Relaxed structures: Hg0.4375Mg0.5625S/In0.375Ga0.625P on Ge(110)

Each layer is strained to the substrate's lattice, and an alloy is one quasirandom cell.

Bulk Hg0.4375Mg0.5625S, strained in its (110) plane (7 Hg, 9 Mg and 16 S atoms), relaxed in r2SCAN+rVV10:
32
Lattice="7.9903 0 0 0 11.3 0 0 0 8.2965" pbc="T T T"
Hg 4.025 0.138 0.992
Hg 7.942 0.119 1.011
S 5.882 4.102 1.005
S 2.052 4.188 0.985
Mg 3.995 5.642 1.038
Hg 7.929 5.628 0.981
S 5.981 9.789 0.998
S 1.996 9.891 1.027
Mg 5.993 2.901 3.116
S 3.995 6.872 3.14
Hg 2.013 8.473 3.114
S 4.089 1.4 3.188
S 7.915 1.421 3.187
Hg 2.016 2.889 3.18
S 7.976 6.942 3.156
Hg 5.958 8.513 3.191
Mg 4.018 0.021 5.185
Mg 7.988 0.027 5.186
S 6.003 4.215 5.176
Mg 4.026 5.629 5.235
Mg 7.986 5.62 5.184
S 2.009 9.979 5.17
S 2.009 4.293 5.309
S 5.997 9.925 5.301
S 3.993 1.475 7.138
S 7.986 1.476 7.156
Mg 5.991 2.855 7.206
S 7.925 7.033 7.159
Hg 2.04 8.467 7.23
Mg 1.995 2.844 7.261
S 4.092 6.96 7.277
Mg 5.99 8.472 7.259

A superlattice of the two layers (20 Ga, 14 Hg, 12 In, 18 Mg, 32 P and 32 S atoms), relaxed in r2SCAN:
128
Lattice="7.9903 0 0 0 11.3 0 0 0 32.3481" pbc="T T T"
Hg 4.035 0.142 0.881
Hg 7.941 0.123 0.871
Hg 7.954 5.808 0.867
S 5.948 4.047 0.953
Mg 4.023 5.595 1.039
S 5.978 9.711 1.021
S 2.006 9.783 0.951
S 2.026 4.189 1.149
Hg 2.007 8.334 3.044
Mg 6.011 2.739 3.079
S 4.101 1.249 3.194
S 7.91 1.24 3.196
S 0.002 6.792 3.246
S 4.012 6.755 3.164
Hg 5.999 8.358 3.19
Hg 2.005 2.687 3.258
S 2.011 9.84 5.128
S 5.994 4.049 5.154
Mg 7.973 5.447 5.243
Mg 4.032 5.484 5.226
Mg 4.019 11.175 5.19
Mg 7.978 11.167 5.197
S 2.016 4.153 5.343
S 5.992 9.785 5.301
S 7.985 1.333 7.15
S 4.001 1.308 7.161
Mg 5.983 2.704 7.2
S 7.923 6.9 7.181
Hg 2.045 8.339 7.187
Mg 5.984 8.333 7.249
Mg 2.006 2.668 7.256
S 4.098 6.821 7.259
S 2.064 4.061 9.234
S 5.891 3.946 9.3
Mg 4.016 5.494 9.298
Hg 7.93 5.493 9.291
S 2.008 9.732 9.32
S 5.994 9.657 9.274
Hg 4.028 11.293 9.338
Hg 7.966 11.274 9.298
Hg 2.027 2.769 11.4
Mg 5.996 2.754 11.418
S 4.008 6.72 11.394
Hg 2.023 8.322 11.425
Hg 5.977 8.353 11.44
S 4.092 1.266 11.536
S 7.926 1.298 11.467
S 7.988 6.778 11.479
Mg 0.005 11.181 13.436
S 5.991 4.059 13.494
Mg 4.016 5.49 13.482
Mg 7.985 5.466 13.514
S 2.006 9.841 13.463
S 5.999 9.82 13.519
Mg 4.005 11.175 13.528
S 2.015 4.127 13.555
S 4.046 6.96 15.425
S 7.958 7.001 15.411
S 7.986 1.301 15.456
Mg 2.017 2.669 15.483
Mg 5.984 2.718 15.534
Mg 5.983 8.406 15.485
S 4.009 1.232 15.623
Hg 2.023 8.614 15.757
P 1.996 4.248 17.398
P 5.995 4.14 17.617
In 4.016 5.686 17.624
In 7.969 5.697 17.586
P 5.88 9.862 17.551
Ga 4.062 0.015 17.674
In 7.913 0.024 17.663
P 2.096 10.025 17.744
In 2.03 2.921 19.514
P 7.985 7.388 19.478
P 4.091 1.434 19.572
Ga 5.951 2.916 19.624
P 4.01 7.274 19.623
Ga 5.963 8.658 19.57
P 7.888 1.549 19.671
Ga 2.032 8.637 19.653
Ga 4.028 0.067 21.517
Ga 7.948 0.085 21.521
P 2.101 4.494 21.484
Ga 4.025 5.838 21.513
In 7.946 5.833 21.481
P 5.99 10.011 21.525
P 5.877 4.325 21.553
P 1.994 10.069 21.562
P 7.889 1.527 23.382
In 2.026 2.905 23.432
P 4.007 7.285 23.391
P 4.082 1.415 23.475
Ga 5.949 2.893 23.468
P 7.98 7.396 23.467
Ga 5.961 8.648 23.466
Ga 2.03 8.659 23.485
Ga 4.03 0.067 25.434
In 7.938 5.826 25.444
In 7.961 0.079 25.458
P 5.983 4.192 25.47
P 1.986 4.368 25.468
In 4.027 5.821 25.472
P 5.886 9.924 25.467
P 2.104 9.975 25.475
P 4.08 1.408 27.397
P 7.976 7.417 27.409
P 7.889 1.517 27.545
In 2.026 2.899 27.497
Ga 5.948 2.884 27.463
P 4.007 7.293 27.547
Ga 2.032 8.669 27.472
Ga 5.955 8.662 27.478
Ga 4.018 0.065 29.348
Ga 7.944 0.076 29.408
P 5.873 4.345 29.373
P 2.098 4.525 29.427
In 7.94 5.835 29.366
Ga 4.024 5.876 29.443
P 5.978 10.01 29.444
P 1.993 10.062 29.424
P 4.071 1.501 31.213
P 7.885 1.549 31.243
Ga 5.953 2.894 31.255
Ga 2.05 8.568 31.309
Ga 5.933 8.561 31.347
In 2.003 2.923 31.352
P 4 7.191 31.399
P 7.977 7.37 31.355
